Relaxed crystal structures

Cs2Sn2ICl5 (Amm2), relaxed in r2SCAN+rVV10:
{"group": "Amm2", "cell": {"a": 5.556, "b": 11.749, "c": 11.14}, "sites": [["Cs", "2a", 0, 0, 0], ["Cs", "2a", 0, 0, 0.4676], ["Sn", "4e", 0.5, 0.2341, 0.2276], ["I", "2b", 0.5, 0, 0.7563], ["Cl", "2b", 0.5, 0, 0.1973], ["Cl", "4d", 0, 0.2216, 0.23], ["Cl", "4e", 0.5, 0.2047, 0.4565]]}
